Relaxed structures: Ag(111) on TeO2(100) (paratellurite structure)

The metal film is strained to fit the substrate, and the learned potential PET-MAD placed it. DFT then relaxed the substrate's upper half and the film's two nearest planes, with the rest of the film rigid.

The substrate's slab alone (48 O and 24 Te atoms), relaxed in r2SCAN+rVV10:
72
Lattice="4.7876 7.63 0 -9.5752 7.63 0 0 0 29.624" pbc="T T F"
Te -2.52 5.615 5.5
Te 2.268 5.615 5.5
Te -2.52 13.245 5.5
O -3.99 4.493 5.656
O 0.797 4.493 5.656
O -3.99 12.123 5.656
O -7.94 7.189 6.24
O -3.152 7.189 6.24
O 1.636 7.189 6.24
O -0.763 2.267 6.436
O -5.55 9.897 6.436
O -0.763 9.897 6.436
O -6.291 5.097 7.035
O -1.504 5.097 7.035
O -6.291 12.727 7.035
Te -0.168 3.647 7.432
Te -4.956 11.277 7.432
Te -0.168 11.277 7.432
Te -9.478 7.7 7.74
Te -4.69 7.699 7.74
Te 0.097 7.699 7.74
O -8.327 9.084 8.291
O -3.539 9.084 8.291
O 1.249 9.084 8.291
O -4.062 6.246 8.774
O 0.726 6.246 8.774
O -4.062 13.876 8.774
O -1.657 3.333 8.88
O -6.445 10.963 8.88
O -1.657 10.963 8.88
O -5.94 8.119 9.389
O -1.153 8.119 9.389
O 3.635 8.119 9.389
Te -2.279 1.908 9.929
Te -7.066 9.537 9.929
Te -2.279 9.537 9.929
Te -2.542 5.705 10.098
Te 2.246 5.705 10.098
Te -2.542 13.335 10.098
O -3.726 4.333 10.658
O 1.061 4.333 10.658
O -3.726 11.963 10.658
O -7.917 7.153 11.144
O -3.13 7.153 11.144
O 1.658 7.153 11.144
O -0.753 2.427 11.313
O -5.54 10.057 11.313
O -0.753 10.057 11.313
O -6.117 5.248 11.778
O -1.33 5.248 11.778
O -6.117 12.878 11.778
Te -0.131 3.91 12.329
Te -4.919 11.54 12.329
Te -0.131 11.54 12.329
Te -4.622 7.468 12.583
Te 0.165 7.468 12.583
Te -4.622 15.098 12.583
O -8.05 8.884 12.997
O -3.262 8.884 12.997
O 1.526 8.884 12.997
O -4.063 6.053 13.555
O 0.724 6.053 13.555
O -4.063 13.683 13.555
O -1.666 3.372 13.848
O -6.454 11.002 13.848
O -1.666 11.002 13.848
O -0.773 0.683 14.364
O -5.56 8.312 14.364
O -0.773 8.312 14.364
Te -7.057 9.4 14.545
Te -2.27 9.4 14.545
Te 2.518 9.4 14.545

The strained film alone (60 Ag atoms), relaxed in r2SCAN+rVV10:
60
Lattice="4.7876 7.63 0 -9.5752 7.63 0 0 0 29.624" pbc="T T F"
Ag -0.015 1.291 16.876
Ag -4.165 3.834 16.876
Ag -1.292 3.834 16.876
Ag 1.581 3.834 16.876
Ag -5.441 6.378 16.876
Ag -2.569 6.378 16.876
Ag 0.304 6.378 16.876
Ag 3.177 6.378 16.876
Ag -6.718 8.921 16.876
Ag -3.845 8.921 16.876
Ag -0.973 8.921 16.876
Ag 1.9 8.921 16.876
Ag -5.122 11.464 16.876
Ag -2.25 11.464 16.876
Ag -3.526 14.008 16.876
Ag -1.485 2.181 19.206
Ag -5.635 4.724 19.206
Ag -2.762 4.724 19.206
Ag 0.111 4.724 19.206
Ag -6.911 7.267 19.206
Ag -4.039 7.267 19.206
Ag -1.166 7.267 19.206
Ag 1.706 7.267 19.206
Ag -8.188 9.811 19.206
Ag -5.316 9.811 19.206
Ag -2.443 9.811 19.206
Ag 0.43 9.811 19.206
Ag -6.592 12.354 19.206
Ag -3.72 12.354 19.206
Ag -4.996 14.897 19.206
Ag -2.967 3.087 21.529
Ag -0.094 3.087 21.529
Ag -4.244 5.631 21.529
Ag -1.371 5.631 21.529
Ag 1.501 5.631 21.529
Ag -8.393 8.174 21.529
Ag -5.521 8.174 21.529
Ag -2.648 8.174 21.529
Ag 0.225 8.174 21.529
Ag 3.097 8.174 21.529
Ag -6.797 10.717 21.529
Ag -3.925 10.717 21.529
Ag -1.052 10.717 21.529
Ag -5.201 13.261 21.529
Ag -2.329 13.261 21.529
Ag -0.201 1.392 23.882
Ag -4.35 3.935 23.882
Ag -1.478 3.935 23.882
Ag 1.395 3.935 23.882
Ag -5.627 6.478 23.882
Ag -2.754 6.479 23.882
Ag 0.118 6.479 23.882
Ag 2.991 6.479 23.882
Ag -6.904 9.022 23.882
Ag -4.031 9.022 23.882
Ag -1.158 9.022 23.882
Ag 1.714 9.022 23.882
Ag -5.308 11.565 23.882
Ag -2.435 11.565 23.882
Ag -3.712 14.108 23.882
